Relaxed surfaces of CdI (P-3m1)

Miller indices refer to the conventional cell with roughly a = 4.3 Å, c = 9.4 Å. A slab's termination, or an adsorbate's site, needn't be the most stable one. Unless it was free, the lattice is the bulk crystal's, which may come from another functional.

A (0001) slab (4 Cd and 4 I atoms), relaxed in r2SCAN+rVV10:
8
Lattice="4.2601 0 0 -2.13 3.6893 0 0 0 29.777" pbc="T T F"
I 2.13 1.23 7.19
Cd 0 0 8.844
Cd 0 0 11.501
I 0 2.46 13.155
I 2.13 1.23 16.622
Cd 0 0 18.276
Cd 0 0 20.933
I 0 2.46 22.587

A (10-14) slab (14 Cd and 14 I atoms), relaxed in r2SCAN+rVV10 with the first 16 atoms held:
28
Lattice="4.2601 0 0 0 17.5142 0 0 0 32.6518" pbc="T T F"
I 2.13 9.589 13.151
Cd 2.13 12.553 13.22
I 0 2.541 13.541
Cd 0 17.092 13.471
I 0 6.481 15.138
Cd 0 9.444 15.207
Cd 2.13 13.983 15.458
I 2.13 16.947 15.527
I 2.13 3.372 17.124
Cd 2.13 6.335 17.194
Cd 0 10.875 17.445
I 0 13.838 17.514
I 0 0.264 19.111
Cd 0 3.227 19.181
Cd 2.13 7.766 19.432
I 2.13 10.729 19.501
I 0 1.625 7.194
Cd 2.13 1.211 9.001
I 2.13 15.719 9.144
I 0 12.719 11.187
Cd 0 15.712 11.177
Cd 2.13 1.972 11.549
Cd 2.13 0.832 21.103
Cd 0 4.607 21.474
I 0 7.6 21.465
I 2.13 4.6 23.508
Cd 2.13 1.594 23.651
I 0 1.18 25.458

A (01-13) slab (14 Cd and 14 I atoms), relaxed in r2SCAN+rVV10:
28
Lattice="4.2601 0 0 -2.13 14.5419 0 0 0 31.6825" pbc="T T F"
I 2.13 2.864 7.15
Cd 0 1.16 8.303
I 0 5.656 9.611
Cd 2.13 13.469 9.755
I 0 11.6 9.905
Cd 2.13 3.672 10.1
I 2.13 8.509 11.961
Cd 2.13 1.849 12.051
Cd 0 6.532 12.481
I 2.13 14.441 12.601
I 0 11.293 14.361
Cd 0 4.772 14.47
Cd 2.13 9.29 14.832
I 2.13 2.76 14.883
I 2.13 14.088 16.799
Cd 2.13 7.558 16.851
Cd 0 12.076 17.213
I 0 5.555 17.322
I 2.13 2.407 19.081
Cd 0 10.316 19.202
Cd 0 0.457 19.631
I 2.13 8.339 19.721
Cd 2.13 13.176 21.583
I 0 5.248 21.777
Cd 2.13 3.379 21.927
I 0 11.192 22.072
Cd 2.13 1.146 23.379
I 2.13 13.984 24.532

A (10-13) slab (14 Cd and 14 I atoms), relaxed in r2SCAN+rVV10 with the first 18 atoms held:
28
Lattice="4.2601 0 0 2.13 14.5419 0 0 0 34.8731" pbc="T T F"
I 2.13 11.237 11.976
I 4.26 4.308 13.325
Cd 4.26 1.363 13.661
Cd 4.26 11.374 14.033
I 4.26 8.429 14.369
I 2.13 1.5 15.718
Cd 4.26 13.097 16.054
Cd 2.13 8.566 16.426
I 2.13 5.621 16.762
I 2.13 13.234 18.111
Cd 2.13 10.289 18.447
Cd 4.26 5.758 18.819
I 4.26 2.813 19.155
I 4.26 10.426 20.504
Cd 4.26 7.481 20.84
Cd 2.13 2.95 21.212
I 2.13 0.005 21.548
I 2.13 7.618 22.897
I 4.26 2.512 7.156
Cd 2.13 2.371 9.004
I 4.26 13.958 9.569
Cd 2.13 3.474 11.426
Cd 2.13 14.21 11.587
Cd 2.13 4.646 23.287
Cd 4.26 0.84 23.447
I 4.26 4.897 25.304
Cd 4.26 1.943 25.869
I 2.13 1.802 27.717
